Relaxed point defects in MgP2 (Pna21)

Each is one defect in a periodic cell, named by the atoms that it adds and removes. Nearby atoms may have rearranged, and its site needn't be the most stable one. Unless it was free, the lattice is the bulk crystal's, which may come from another functional.

Na in place of one Mg atom (Mg15NaP32, charge +1), loosely relaxed in r2SCAN:
48
Lattice="0 10.7454 0 -9.8448 5.3727 0 0 5.3727 10.4855" pbc="T T T"
Mg -3.291 1.975 0.001
P -5.439 5.707 0.06
P -9.824 9.278 0.673
P -9.747 14.617 0.679
P -4.944 9.513 0.819
P -4.688 3.932 1.005
P -3.852 5.804 1.79
P -3.74 10.987 1.842
P -8.668 13.099 1.764
P -8.71 7.878 1.882
Mg -1.397 4.828 2.542
Mg -1.418 10.172 2.528
Mg -6.457 8.617 2.685
Mg -6.476 13.902 2.73
P -0.056 6.809 3.343
P -0.178 12.27 3.308
P -4.968 11.932 3.421
P -4.992 6.606 3.499
P -1.209 8.334 4.343
P -1.323 3.005 4.401
P -6.109 10.438 4.476
P -6.174 15.822 4.453
Mg -8.497 16.687 5.122
Mg -8.406 11.27 5.217
Mg -3.368 7.462 5.308
Mg -3.523 12.881 5.302
P -0.011 3.921 5.921
P -9.805 14.662 5.883
P -4.835 9.478 5.994
P -4.96 14.875 6.066
P -8.683 13.146 6.961
P -8.74 18.506 6.953
P -3.712 10.98 7.09
P -3.764 16.356 7.085
Mg -6.383 8.241 7.52
Mg -1.406 10.15 7.815
Mg -1.452 15.546 7.832
Mg -6.49 13.996 7.913
P -0.092 6.822 8.463
P -5.01 11.879 8.584
P -0.07 12.181 8.553
P -4.958 17.305 8.71
P -1.175 8.309 9.578
P -1.172 13.688 9.631
P -6.166 15.816 9.71
Mg -3.474 13.092 10.321
Na -8.204 11.36 10.412
Mg -8.437 16.661 10.459

Na in place of one Mg atom (Mg15NaP32, charge +3), relaxed in r2SCAN:
48
Lattice="0 10.7454 0 -9.8448 5.3727 0 0 5.3727 10.4855" pbc="T T T"
P -5.466 5.689 0.06
Na -8.239 6.177 0.127
P -9.837 9.292 0.56
P -9.747 14.653 0.677
P -4.913 9.506 0.799
P -4.679 3.93 0.993
P -3.873 5.818 1.766
P -8.627 13.149 1.753
P -3.741 10.981 1.858
P -8.788 8.184 2.049
Mg -1.443 4.836 2.497
Mg -1.444 10.152 2.553
Mg -6.345 8.598 2.681
Mg -6.434 13.909 2.75
P -0.058 6.82 3.269
P -0.151 12.304 3.31
P -4.978 11.911 3.425
P -4.969 6.593 3.506
P -1.392 3.013 4.372
P -1.192 8.305 4.36
P -6.11 10.417 4.49
P -6.15 15.818 4.471
Mg -8.454 16.695 5.143
Mg -8.418 11.229 5.159
Mg -3.366 7.443 5.321
Mg -3.551 12.823 5.333
P -0.077 3.922 5.879
P -9.782 14.653 5.882
P -4.836 9.449 5.996
P -4.93 14.871 6.058
P -8.65 13.124 6.931
P -8.775 18.534 6.927
P -3.709 10.925 7.117
P -3.77 16.36 7.111
Mg -6.421 8.269 7.524
Mg -1.395 10.135 7.819
Mg -1.501 15.472 7.838
Mg -6.426 13.962 7.913
P -0.032 6.77 8.417
P -0.059 12.183 8.542
P -4.993 11.866 8.59
P -5.015 17.298 8.69
P -1.193 8.178 9.539
P -1.142 13.678 9.655
P -6.172 15.788 9.718
Mg -3.46 13.085 10.305
Mg -8.395 16.721 10.435
Mg -3.36 7.308 10.475

Na in place of one Mg atom (Mg15NaP32, charge +2, atomic moments summing to 0.5 μB), loosely relaxed in r2SCAN:
48
Lattice="0 10.7454 0 -9.8448 5.3727 0 0 5.3727 10.4855" pbc="T T T"
Mg -3.333 1.958 0.001
P -5.448 5.709 0.056
P -9.804 9.276 0.64
P -9.773 14.642 0.695
P -4.927 9.515 0.809
P -4.704 3.93 0.99
P -3.85 5.795 1.769
P -8.656 13.13 1.754
P -3.748 10.992 1.857
P -8.731 7.97 1.957
Mg -1.413 4.838 2.523
Mg -1.448 10.162 2.561
Mg -6.381 8.59 2.682
Mg -6.47 13.914 2.737
P -0.049 6.819 3.318
P -0.167 12.28 3.331
P -4.988 11.931 3.422
P -4.961 6.589 3.496
P -1.358 3.013 4.387
P -1.194 8.324 4.362
P -6.107 10.421 4.48
P -6.165 15.827 4.454
Mg -8.466 16.693 5.148
Mg -8.406 11.247 5.192
Mg -3.357 7.446 5.313
Mg -3.544 12.861 5.311
P -0.034 3.914 5.903
P -9.79 14.664 5.894
P -4.825 9.459 5.987
P -4.954 14.877 6.057
P -8.673 13.131 6.95
P -8.743 18.523 6.953
P -3.715 10.958 7.098
P -3.761 16.351 7.09
Mg -6.384 8.254 7.523
Mg -1.401 10.16 7.82
Mg -1.478 15.494 7.828
Mg -6.462 13.987 7.911
P -0.111 6.822 8.425
P -5.013 11.877 8.578
P -0.058 12.188 8.558
P -4.974 17.295 8.696
P -1.196 8.267 9.573
P -1.163 13.687 9.642
P -6.166 15.805 9.712
Mg -3.473 13.095 10.307
Na -8.224 11.421 10.443
Mg -8.408 16.691 10.453

Na in place of one Mg atom (Mg31NaP64, charge -1), relaxed in r2SCAN:
96
Lattice="-9.8448 0 10.4855 9.8448 0 10.4855 -9.8448 10.7454 0" pbc="T T T"
P -3.732 5.641 1.81
P -8.69 7.744 1.797
Mg -6.401 8.606 2.558
Mg -11.257 10.216 2.579
P -0.087 1.541 3.388
P -4.985 6.593 3.365
P -6.132 5.085 4.418
P -11.047 8.36 4.406
P -6.144 10.452 4.391
P -1.254 3.008 4.476
Mg 1.439 0.565 5.209
Mg -3.499 2.147 5.23
Mg -8.384 5.929 5.237
Mg -3.486 7.507 5.24
P 0.032 3.92 6.02
P -4.911 4.142 6.004
P -9.789 9.285 5.977
P -4.911 9.512 5.975
P 6.106 0.249 7.027
P -3.666 0.274 6.97
P -8.712 2.412 7.044
P 1.197 2.403 7.039
P -3.752 5.643 7.043
P -8.635 7.782 7.029
Mg -11.28 4.832 7.846
Mg -11.279 10.195 7.845
Mg -6.399 3.155 7.869
Mg 3.471 3.227 7.858
Mg -1.475 4.823 7.873
Mg -6.384 8.599 7.861
P -4.887 1.18 8.578
P 4.872 1.202 8.604
P -0.04 1.464 8.618
P -5.005 6.567 8.619
P -9.869 6.845 8.603
P -0.056 6.812 8.605
P -11.075 3.008 9.639
P -11.033 8.341 9.647
P -1.204 2.962 9.661
P -6.138 5.041 9.661
P 3.727 5.081 9.662
P -1.234 8.291 9.66
P -15.857 10.445 9.661
P -6.121 10.446 9.666
Mg 1.459 0.535 10.486
Na -8.341 0.686 10.529
Mg -3.47 2.117 10.481
Mg 6.38 2.149 10.467
Mg -8.398 5.902 10.494
Mg 1.453 5.916 10.481
Mg -13.281 7.486 10.498
Mg -3.489 7.49 10.473
P 0.047 3.892 11.231
P -9.861 3.963 11.244
P -4.882 4.131 11.24
P 4.959 4.144 11.246
P 0.029 9.23 11.203
P -9.802 9.273 11.238
P -14.632 9.513 11.238
P -4.867 9.523 11.24
P -3.686 0.291 12.308
P 6.128 0.289 12.275
P 1.202 2.39 12.283
P -3.731 5.645 12.27
P -8.642 7.771 12.288
P -8.691 2.593 12.427
Mg -6.383 3.242 13.128
Mg 3.454 3.232 13.11
Mg -11.31 4.834 13.13
Mg -1.459 4.828 13.094
Mg -6.374 8.603 13.111
Mg -11.285 10.2 13.122
P 4.863 1.214 13.841
P -4.967 1.217 13.863
P -0.039 1.47 13.868
P -4.96 6.583 13.854
P -9.888 6.846 13.868
P -0.061 6.82 13.884
P -1.211 2.979 14.882
P -6.097 5.082 14.927
P -11.049 8.344 14.916
P -6.125 10.457 14.909
Mg -3.456 2.121 15.74
Mg -8.38 5.907 15.726
Mg -3.459 7.516 15.719
Mg 1.452 0.55 15.755
P 0.042 3.937 16.43
P -4.844 4.155 16.493
P -9.794 9.264 16.495
P -4.868 9.515 16.47
P -3.704 5.668 17.532
P -8.633 7.758 17.536
Mg -6.369 8.624 18.376
Mg -11.313 10.165 18.365
P -0.179 1.497 19.01
P -4.958 6.59 19.107

Na in place of one Mg atom (Mg31NaP64, atomic moments summing to 0.5 μB), relaxed in r2SCAN:
96
Lattice="-9.8448 0 10.4855 9.8448 0 10.4855 -9.8448 10.7454 0" pbc="T T T"
P -3.731 5.661 1.803
P -8.69 7.769 1.797
Mg -6.402 8.61 2.571
Mg -11.274 10.207 2.581
P -0.088 1.56 3.398
P -4.984 6.598 3.365
P -6.136 5.09 4.412
P -11.053 8.377 4.413
P -6.136 10.455 4.397
P -1.28 3.017 4.483
Mg 1.458 0.57 5.233
Mg -8.384 5.951 5.23
Mg -3.488 7.509 5.242
Mg -3.527 2.144 5.256
P 0.017 3.921 6.016
P -4.916 4.158 6.002
P -9.802 9.309 5.982
P -4.903 9.521 5.983
P -3.681 0.269 6.992
P 6.104 0.264 7.036
P -8.709 2.421 7.042
P 1.187 2.412 7.043
P -3.756 5.653 7.047
P -8.65 7.801 7.027
Mg -11.286 4.857 7.848
Mg -6.385 3.175 7.87
Mg 3.459 3.239 7.867
Mg -1.485 4.83 7.884
Mg -6.392 8.611 7.863
Mg -11.285 10.208 7.859
P -4.901 1.196 8.587
P 4.861 1.21 8.607
P -0.045 1.475 8.624
P -5.007 6.582 8.619
P -0.062 6.822 8.617
P -9.872 6.855 8.607
P -11.098 2.972 9.638
P -1.201 2.974 9.669
P -6.14 5.058 9.663
P 3.721 5.091 9.668
P -1.236 8.3 9.68
P -11.033 8.353 9.655
P -15.889 10.474 9.672
P -6.125 10.45 9.672
Mg 1.457 0.547 10.491
Mg -3.46 2.123 10.482
Mg 6.338 2.141 10.487
Mg 1.453 5.927 10.491
Mg -8.38 5.951 10.486
Mg -13.291 7.507 10.491
Mg -3.497 7.496 10.485
Na -8.352 0.774 10.605
P 0.046 3.907 11.238
P -9.854 3.974 11.209
P -4.874 4.141 11.227
P 4.962 4.16 11.246
P -9.805 9.286 11.243
P 0.03 9.263 11.202
P -14.663 9.533 11.236
P -4.87 9.529 11.245
P -3.687 0.292 12.303
P 6.122 0.29 12.291
P 1.196 2.4 12.287
P -3.733 5.648 12.278
P -8.647 7.784 12.293
P -8.712 2.727 12.521
Mg 3.451 3.234 13.107
Mg -6.315 3.253 13.133
Mg -11.327 4.844 13.137
Mg -1.455 4.842 13.097
Mg -6.378 8.61 13.116
Mg -11.286 10.205 13.128
P -4.959 1.215 13.862
P 4.858 1.218 13.852
P -0.045 1.482 13.871
P -4.966 6.586 13.857
P -9.883 6.837 13.864
P -0.068 6.846 13.878
P -1.206 2.993 14.895
P -6.107 5.094 14.941
P -11.052 8.333 14.909
P -6.131 10.461 14.917
Mg 1.443 0.545 15.74
Mg -3.455 2.133 15.742
Mg -8.388 5.918 15.739
Mg -3.465 7.526 15.725
P 0.042 3.955 16.445
P -4.851 4.159 16.5
P -9.806 9.269 16.484
P -4.882 9.519 16.482
P -3.716 5.676 17.54
P -8.65 7.774 17.547
Mg -6.389 8.635 18.382
Mg -11.331 10.128 18.361
P -0.183 1.499 18.994
P -4.969 6.599 19.11

Si in place of one P atom (Mg16P31Si, charge +1), relaxed in r2SCAN:
48
Lattice="0 10.7454 0 -9.8448 5.3727 0 0 5.3727 10.4855" pbc="T T T"
Mg -3.572 2.093 0.053
Mg -8.287 5.931 0.194
P -4.885 9.519 0.737
P -4.898 4.148 0.768
P -9.751 14.646 0.771
P -3.68 5.639 1.746
P -3.736 10.999 1.822
P -8.617 13.082 1.753
P -8.712 7.827 1.954
Mg -6.348 8.568 2.608
Mg -1.473 10.162 2.615
Mg -6.379 13.965 2.649
Mg -1.558 4.852 2.855
P -4.88 6.592 3.348
P -0.017 6.803 3.341
P -4.984 11.944 3.384
P -0.129 12.201 3.433
P -1.173 8.307 4.385
P -6.129 10.428 4.416
P -6.075 15.875 4.403
P -1.257 13.709 4.51
Mg -8.376 11.264 5.219
Mg -8.347 16.699 5.228
Mg -3.452 7.544 5.25
Mg -3.538 12.894 5.267
P -9.758 14.647 5.922
P -9.802 9.3 6.012
P -4.89 9.521 6.008
P -4.855 14.946 6.005
P -3.669 5.697 7.041
P -3.764 11.053 7.03
P -8.62 13.163 6.985
P -8.642 18.535 7.042
Mg -1.463 10.288 7.725
Mg -1.412 4.863 7.913
Mg -6.376 8.622 7.881
Mg -6.363 13.997 7.859
P -4.961 11.989 8.632
P -0.059 12.242 8.598
P -4.932 17.368 8.597
P -9.772 12.392 8.739
P -1.465 8.399 9.477
P -6.074 15.854 9.619
P -6.12 10.491 9.677
P -1.163 13.761 9.676
Mg -8.322 16.665 10.365
Mg -3.439 12.91 10.47
Si -9.338 14.095 10.481

Si in place of one P atom (Mg32P63Si, charge -1), relaxed in r2SCAN:
96
Lattice="-9.8448 0 10.4855 9.8448 0 10.4855 -9.8448 10.7454 0" pbc="T T T"
P -3.726 5.657 1.817
P -8.649 7.769 1.787
Mg -6.395 8.626 2.619
Mg -11.292 10.217 2.626
P -0.126 1.483 3.397
P -4.993 6.592 3.372
P -6.142 5.082 4.42
P -11.051 8.334 4.406
P -6.122 10.481 4.418
P -1.267 2.99 4.474
Mg 1.419 0.569 5.189
Mg -8.391 5.922 5.24
Mg -3.483 7.508 5.236
Mg -3.499 2.15 5.261
P 0.024 3.911 6.011
P -4.916 4.154 6.014
P -9.801 9.278 5.97
P -4.889 9.525 5.991
P -3.73 0.28 7.037
P -8.658 2.382 7.041
P 1.191 2.399 7.037
P -3.745 5.653 7.043
P -8.656 7.776 7.031
P 6.11 0.273 7.05
Mg 3.461 3.23 7.85
Mg -11.293 4.826 7.844
Mg -11.295 10.196 7.843
Mg -6.409 3.225 7.896
Mg -1.471 4.822 7.863
Mg -6.395 8.597 7.855
P -4.979 1.201 8.615
P 4.854 1.209 8.616
P -0.047 1.46 8.614
P -4.991 6.585 8.62
P -9.883 6.839 8.607
P -0.054 6.824 8.609
P -11.107 2.962 9.574
P -11.046 8.342 9.645
P -1.215 8.325 9.649
P -15.96 10.421 9.65
P -1.206 2.961 9.657
P -6.118 5.076 9.697
P 3.729 5.076 9.664
P -6.14 10.444 9.658
Mg 1.447 0.532 10.483
Mg -8.37 0.562 10.509
Mg -3.475 2.131 10.483
Mg 6.373 2.138 10.468
Mg -8.434 5.857 10.504
Mg 1.457 5.912 10.478
Mg -13.301 7.502 10.499
Mg -3.481 7.521 10.473
P -9.908 3.925 11.172
P 0.04 3.897 11.231
P -4.827 4.167 11.249
P 4.973 4.155 11.248
P -9.805 9.267 11.233
P 0.033 9.266 11.217
P -14.712 9.516 11.24
P -4.889 9.527 11.236
P -3.716 0.28 12.28
P 6.115 0.282 12.274
Si -8.663 2.449 12.303
P 1.193 2.391 12.283
P -3.691 5.686 12.279
P -8.653 7.758 12.281
Mg 3.462 3.228 13.106
Mg -6.375 3.254 13.104
Mg -11.288 4.784 13.1
Mg -1.446 4.83 13.106
Mg -6.386 8.588 13.101
Mg -11.302 10.188 13.099
P -4.941 1.227 13.864
P 4.869 1.211 13.854
P -0.052 1.457 13.857
P -4.945 6.601 13.858
P -9.898 6.826 13.856
P -0.042 6.835 13.856
P -1.197 2.97 14.899
P -6.075 5.089 14.92
P -11.054 8.334 14.894
P -6.129 10.447 14.9
Mg 1.45 0.532 15.731
Mg -3.458 2.133 15.745
Mg -8.38 5.877 15.699
Mg -3.465 7.518 15.73
P 0.059 3.9 16.464
P -4.839 4.169 16.499
P -9.81 9.258 16.474
P -4.88 9.522 16.476
P -3.708 5.684 17.542
P -8.651 7.746 17.512
Mg -6.388 8.587 18.338
Mg -11.302 10.191 18.345
P -0.066 1.443 19.09
P -4.968 6.596 19.116

Si in place of one P atom (Mg32P63Si, atomic moments summing to 0.4 μB), relaxed in r2SCAN:
96
Lattice="-9.8448 0 10.4855 9.8448 0 10.4855 -9.8448 10.7454 0" pbc="T T T"
P -3.747 5.673 1.809
P -8.647 7.77 1.804
Mg -6.389 8.613 2.629
Mg -11.287 10.211 2.647
P -4.99 6.598 3.383
P -0.087 1.511 3.453
P -6.136 5.084 4.425
P -11.043 8.344 4.422
P -6.109 10.463 4.426
P -1.281 3.024 4.465
Mg -8.386 5.923 5.249
Mg -3.473 7.513 5.245
Mg 1.46 0.55 5.253
Mg -3.509 2.15 5.271
P 0.021 3.914 6.011
P -4.902 4.162 6.012
P -9.8 9.283 5.991
P -4.88 9.524 6.008
P -3.719 0.276 7.033
P -8.65 2.395 7.046
P 1.183 2.405 7.046
P -3.739 5.66 7.047
P -8.65 7.78 7.042
P 6.12 0.278 7.055
Mg -11.298 4.837 7.848
Mg -6.393 3.228 7.88
Mg 3.455 3.228 7.861
Mg -1.47 4.834 7.877
Mg -6.388 8.609 7.876
Mg -11.295 10.204 7.861
P -4.962 1.205 8.609
P 4.872 1.218 8.621
P -0.049 1.468 8.625
P -4.981 6.594 8.624
P -9.892 6.848 8.609
P -0.052 6.84 8.628
P -11.064 2.99 9.638
P -15.921 10.413 9.644
P -1.2 2.974 9.667
P -6.123 5.082 9.677
P 3.725 5.078 9.663
P -1.202 8.349 9.668
P -11.046 8.352 9.654
P -6.114 10.459 9.682
Mg -8.332 0.467 10.412
Mg 1.461 0.545 10.49
Mg -3.457 2.124 10.48
Mg 6.377 2.151 10.487
Mg -8.404 5.922 10.484
Mg 1.461 5.914 10.487
Mg -13.3 7.497 10.482
Mg -3.472 7.519 10.486
P 0.045 3.905 11.242
P -9.899 3.999 11.225
P -4.84 4.156 11.219
P 4.967 4.159 11.246
P -9.799 9.279 11.231
P 0.04 9.279 11.249
P -14.705 9.502 11.246
P -4.855 9.539 11.252
P -3.701 0.262 12.273
P 6.138 0.302 12.295
Si -8.746 2.385 12.262
P 1.195 2.397 12.29
P -3.712 5.66 12.282
P -8.649 7.777 12.287
Mg -6.296 3.168 13.07
Mg 3.461 3.231 13.109
Mg -1.449 4.826 13.109
Mg -11.341 4.852 13.13
Mg -6.378 8.6 13.1
Mg -11.284 10.192 13.107
P -4.915 1.192 13.87
P 4.871 1.217 13.863
P -0.047 1.465 13.865
P -4.978 6.575 13.852
P -9.893 6.846 13.863
P -0.048 6.838 13.864
P -1.196 2.975 14.906
P -6.125 5.053 14.886
P -11.046 8.349 14.91
P -6.122 10.449 14.905
Mg 1.458 0.537 15.732
Mg -8.391 5.9 15.717
Mg -3.472 7.505 15.718
Mg -3.447 2.132 15.75
P 0.051 3.905 16.478
P -4.876 4.139 16.476
P -9.803 9.273 16.491
P -4.868 9.519 16.472
P -3.725 5.649 17.51
P -8.65 7.759 17.529
Mg -6.371 8.574 18.329
Mg -11.298 10.205 18.357
P -0.046 1.47 19.112
P -4.96 6.575 19.095

Al in place of one P atom (AlMg16P31, charge -2), relaxed in r2SCAN:
48
Lattice="0 10.7454 0 -9.8448 5.3727 0 0 5.3727 10.4855" pbc="T T T"
Mg -8.309 6.03 0.038
Mg -3.353 7.454 0.066
Mg -8.443 11.123 0.129
P -0.4 4.044 0.449
P -9.725 14.65 0.715
P -4.891 4.162 0.814
P -4.716 9.523 0.779
Al -8.772 8.157 1.736
P -3.643 11.09 1.808
P -8.629 13.11 1.787
P -3.721 5.641 1.885
Mg -1.441 4.721 2.612
Mg -6.307 8.626 2.573
Mg -1.363 10.238 2.624
Mg -6.398 13.974 2.662
P -0.067 6.802 3.33
P -4.937 11.964 3.393
P -0.126 12.288 3.377
P -4.935 6.613 3.461
P -1.181 8.328 4.399
P -6.019 10.412 4.449
P -6.159 15.863 4.44
P -1.323 13.711 4.513
Mg -8.368 11.187 5.112
Mg -8.443 16.734 5.148
Mg -3.41 7.49 5.339
Mg -3.557 12.936 5.312
P -9.702 14.609 5.918
P -0.003 3.923 5.976
P -4.771 9.546 6.079
P -4.991 14.908 6.068
P -8.624 13.046 6.972
P -8.618 18.564 6.984
P -3.657 11.098 7.097
P -3.801 16.381 7.125
Mg -1.352 10.243 7.768
Mg -6.366 8.607 7.868
Mg -1.484 15.529 7.867
Mg -6.437 13.921 7.951
P -0.048 6.751 8.553
P -9.759 17.576 8.599
P -4.913 11.976 8.696
P -5.073 17.299 8.697
P -1.395 8.244 9.316
P -1.126 13.669 9.645
P -6.085 10.444 9.659
P -6.124 15.748 9.774
Mg -3.51 7.538 10.466

Al in place of one P atom (AlMg16P31, charge +2), relaxed in r2SCAN:
48
Lattice="0 10.7454 0 -9.8448 5.3727 0 0 5.3727 10.4855" pbc="T T T"
P -4.957 4.153 0.709
P -9.812 14.663 0.74
P -4.843 9.521 0.784
Al -0.446 2.938 1.192
P -3.753 5.662 1.66
P -3.739 11.075 1.812
P -8.676 13.174 1.834
P -8.275 7.63 1.888
Mg -1.52 10.128 2.599
Mg -6.399 14.017 2.635
Mg -6.146 8.643 2.77
Mg -1.778 5.127 3.003
P -0.038 12.201 3.232
P -4.795 6.569 3.397
P -0.045 6.877 3.425
P -4.986 12.01 3.377
P -1.178 2.985 4.297
P -6.07 15.882 4.389
P -1.188 8.381 4.474
P -6.112 10.523 4.477
Mg -3.471 12.9 5.215
Mg -8.359 16.631 5.216
Mg -8.394 11.298 5.278
Mg -3.435 7.546 5.35
P -0.008 3.906 5.925
P -4.833 9.569 6
P -9.776 14.663 6.037
P -4.888 14.903 5.974
P -8.667 18.529 6.948
P -3.672 11.067 7.036
P -8.688 13.125 7.106
P -3.792 16.402 7.09
Mg -6.395 8.622 7.785
Mg -6.383 13.934 7.836
Mg -1.513 15.546 7.842
Mg -1.44 10.249 7.878
P -4.944 11.982 8.584
P -0.013 12.23 8.583
P -5.13 17.281 8.606
P -0.09 6.818 8.662
P -1.411 8.284 9.579
P -6.123 10.475 9.575
P -1.169 13.723 9.638
P -6.165 15.723 9.703
Mg -3.662 7.478 10.431
Mg -3.454 12.927 10.42
Mg -8.209 16.973 10.402
Mg -8.33 11.246 10.475

Al in place of one P atom (AlMg16P31, charge +1, atomic moments summing to 0.4 μB), relaxed in r2SCAN:
48
Lattice="0 10.7454 0 -9.8448 5.3727 0 0 5.3727 10.4855" pbc="T T T"
Mg -8.328 11.541 0.002
P -4.9 4.186 0.74
P -0.005 9.307 0.722
P -4.88 9.533 0.792
Al -0.137 3.418 0.867
P -3.731 5.698 1.745
P -3.759 11.083 1.798
P -8.677 13.24 1.84
P -8.341 7.525 1.854
Mg -1.506 10.217 2.6
Mg -6.383 14.047 2.638
Mg -6.24 8.601 2.727
Mg -1.567 5.05 2.774
P -0.02 12.202 3.293
P -4.834 6.605 3.436
P -0.047 6.927 3.416
P -4.999 12.009 3.38
P -1.169 3.014 4.303
P -6.121 10.498 4.447
P -6.077 15.892 4.424
P -1.198 8.424 4.46
Mg -8.395 11.292 5.241
Mg -3.454 12.933 5.196
Mg -8.364 16.684 5.215
Mg -3.425 7.54 5.351
P -9.844 9.285 5.941
P -4.852 9.568 6.003
P -9.758 14.69 6.008
P -4.887 14.912 6.008
P -3.695 11.086 7.015
P -8.65 13.135 7.026
P -8.672 18.537 6.995
P -3.795 16.413 7.126
Mg -6.399 8.625 7.816
Mg -1.459 10.231 7.834
Mg -1.514 15.521 7.828
Mg -6.389 13.956 7.859
P -0.044 6.769 8.544
P -4.952 11.987 8.594
P -0.047 12.217 8.596
P -5.118 17.308 8.65
P -1.346 8.244 9.462
P -6.103 10.473 9.608
P -1.211 13.706 9.646
P -6.202 15.761 9.724
Mg -8.367 11.22 10.417
Mg -3.583 7.515 10.452
Mg -3.488 12.924 10.458

Al in place of one P atom (AlMg16P31), relaxed in r2SCAN:
48
Lattice="0 10.7454 0 -9.8448 5.3727 0 0 5.3727 10.4855" pbc="T T T"
Mg -3.454 7.554 0.011
Mg -8.429 11.208 0.018
P -9.625 8.969 0.517
P -4.895 4.199 0.725
P -4.911 9.539 0.754
P -9.774 14.679 0.766
P -3.729 11.055 1.75
P -3.662 5.647 1.763
P -8.597 13.141 1.757
Mg -1.306 4.81 2.361
Al -9.011 8.109 2.619
Mg -1.597 10.01 2.615
Mg -6.352 13.984 2.611
Mg -6.316 8.65 2.72
P -9.825 12.146 3.305
P -4.867 6.598 3.363
P -4.897 12.001 3.376
P -0.351 11.858 3.737
P -1.134 3.06 4.339
P -1.153 8.216 4.41
P -6.099 15.874 4.365
P -5.999 10.499 4.468
Mg -8.332 11.214 5.179
Mg -3.435 12.98 5.216
Mg -3.423 7.489 5.294
Mg -8.334 16.637 5.298
P -9.719 14.562 5.93
P -9.781 9.271 6.02
P -4.955 14.901 5.99
P -4.765 9.576 6.056
P -8.658 13.023 7.01
P -8.615 18.516 7.05
P -3.653 11.13 7.073
P -3.79 16.381 7.054
Mg -1.39 10.211 7.77
Mg -1.549 15.472 7.822
Mg -6.365 8.68 7.885
Mg -6.446 13.974 7.865
P -0.186 6.745 8.469
P -4.94 12.052 8.629
P -0.025 12.213 8.624
P -5.025 17.343 8.618
P -1.269 8.311 9.503
P -6.152 10.588 9.685
P -1.166 13.715 9.679
P -6.162 15.83 9.658
Mg -3.507 7.54 10.433
Mg -8.526 11.421 10.372

Al in place of one P atom (AlMg32P63, charge -1, atomic moments summing to 0.3 μB), relaxed in r2SCAN:
96
Lattice="-9.8448 0 10.4855 9.8448 0 10.4855 -9.8448 10.7454 0" pbc="T T T"
P -3.747 5.691 1.802
P -8.668 7.774 1.767
Mg -6.417 8.646 2.603
Mg -11.318 10.197 2.596
P -5.016 6.615 3.361
P -0.069 1.386 3.45
P -1.215 3.001 4.351
P -6.141 5.089 4.413
P -11.046 8.34 4.395
P -6.11 10.483 4.412
Mg -3.461 2.169 5.204
Mg -8.399 5.918 5.234
Mg -3.488 7.519 5.218
Mg 1.463 0.54 5.268
P 0.015 3.916 5.948
P -4.895 4.151 5.988
P -9.8 9.27 5.976
P -4.893 9.522 5.991
P -3.718 0.317 7.015
P -8.628 2.374 6.985
P 1.181 2.437 7.023
P -3.731 5.661 7.01
P -8.669 7.759 7.036
P 6.085 0.275 7.064
Mg 3.453 3.244 7.846
Mg -1.465 4.824 7.826
Mg -6.401 8.579 7.848
Mg -11.3 10.209 7.834
Mg -6.413 3.249 7.876
Mg -11.288 4.795 7.863
P -4.98 1.224 8.595
P 4.805 1.199 8.613
P -0.058 1.489 8.59
P -4.965 6.59 8.593
P -9.89 6.835 8.632
P -0.034 6.814 8.576
P -11.116 2.838 9.463
P -1.221 2.982 9.641
P -1.216 8.29 9.626
P -11.06 8.356 9.634
P -15.965 10.451 9.637
P -6.155 5.117 9.663
P 3.734 5.092 9.651
P -6.163 10.423 9.66
Mg -8.409 0.506 10.448
Mg 6.367 2.149 10.415
Mg 1.439 0.57 10.462
Mg -3.492 2.153 10.47
Mg 1.461 5.92 10.46
Mg -13.315 7.522 10.477
Mg -3.485 7.501 10.466
Mg -8.4 6.02 10.571
Al -9.734 3.716 11.146
P 0.026 3.92 11.212
P -4.904 4.157 11.225
P 4.98 4.167 11.229
P -9.848 9.341 11.207
P 0.001 9.256 11.194
P -14.728 9.533 11.227
P -4.874 9.525 11.222
P 6.114 0.305 12.241
P -3.718 0.289 12.259
P 1.187 2.422 12.262
P -3.743 5.656 12.268
P -8.655 7.908 12.297
P -8.541 2.116 12.387
Mg -6.389 3.165 13.098
Mg 3.462 3.244 13.089
Mg -1.472 4.832 13.09
Mg -11.282 4.926 13.07
Mg -6.36 8.621 13.103
Mg -11.318 10.216 13.096
P 4.874 1.228 13.828
P -0.053 1.477 13.831
P -0.05 6.834 13.841
P -9.879 6.904 13.831
P -4.904 1.222 13.877
P -4.985 6.58 13.851
P -1.2 2.978 14.885
P -6.121 5.056 14.893
P -11.062 8.366 14.892
P -6.104 10.465 14.892
Mg 1.458 0.533 15.685
Mg -8.394 5.909 15.685
Mg -3.469 7.515 15.708
Mg -3.44 2.13 15.762
P 0.057 3.895 16.457
P -4.862 4.154 16.477
P -9.811 9.275 16.458
P -4.854 9.542 16.464
P -3.712 5.67 17.509
P -8.642 7.767 17.49
Mg -6.376 8.606 18.319
Mg -11.327 10.145 18.312
P -0.019 1.342 18.983
P -4.963 6.601 19.082

Hf in place of one P atom (HfMg16P31, charge -1), loosely relaxed in r2SCAN:
48
Lattice="0 10.7454 0 -9.8448 5.3727 0 0 5.3727 10.4855" pbc="T T T"
Mg -8.306 5.973 0.04
Mg -3.423 7.443 0.071
Mg -8.452 11.668 0.348
P -9.842 14.772 0.721
P -4.899 4.153 0.768
P -4.848 9.43 0.859
P -8.34 7.966 1.65
P -3.541 5.497 1.78
P -3.773 11.054 1.805
Mg -0.917 4.618 1.938
P -8.639 13.49 2.004
Mg -1.454 10.319 2.634
Mg -6.291 14.061 2.714
Mg -6.173 8.434 2.752
P -9.757 17.676 3.22
P -0.078 6.914 3.323
P -4.662 6.498 3.449
P -5.038 11.934 3.41
P -1.195 3.045 4.169
P -1.249 8.392 4.449
P -6.161 10.41 4.477
P -6.008 15.894 4.477
Mg -3.43 12.954 5.144
Mg -8.37 16.722 5.147
Mg -8.481 11.295 5.238
Mg -3.412 7.458 5.451
P -0.119 3.928 5.93
P -9.822 14.715 5.98
P -4.858 9.526 6.051
P -4.884 14.87 6.07
P -8.699 18.571 6.943
P -3.724 11.106 6.992
P -8.793 13.198 7.177
P -3.89 16.379 7.32
Mg -1.509 10.271 7.831
Mg -6.418 8.551 7.856
Mg -6.387 13.897 7.874
Mg -1.561 15.48 7.934
P -4.935 11.972 8.64
P -9.75 17.526 8.641
P -0.235 6.862 8.721
P -5.343 17.159 8.775
P -1.511 8.444 9.591
P -6.108 10.448 9.617
P -1.143 13.628 9.697
Hf -8.877 14.389 9.934
P -6.515 15.421 9.962
Mg -3.69 7.452 10.409
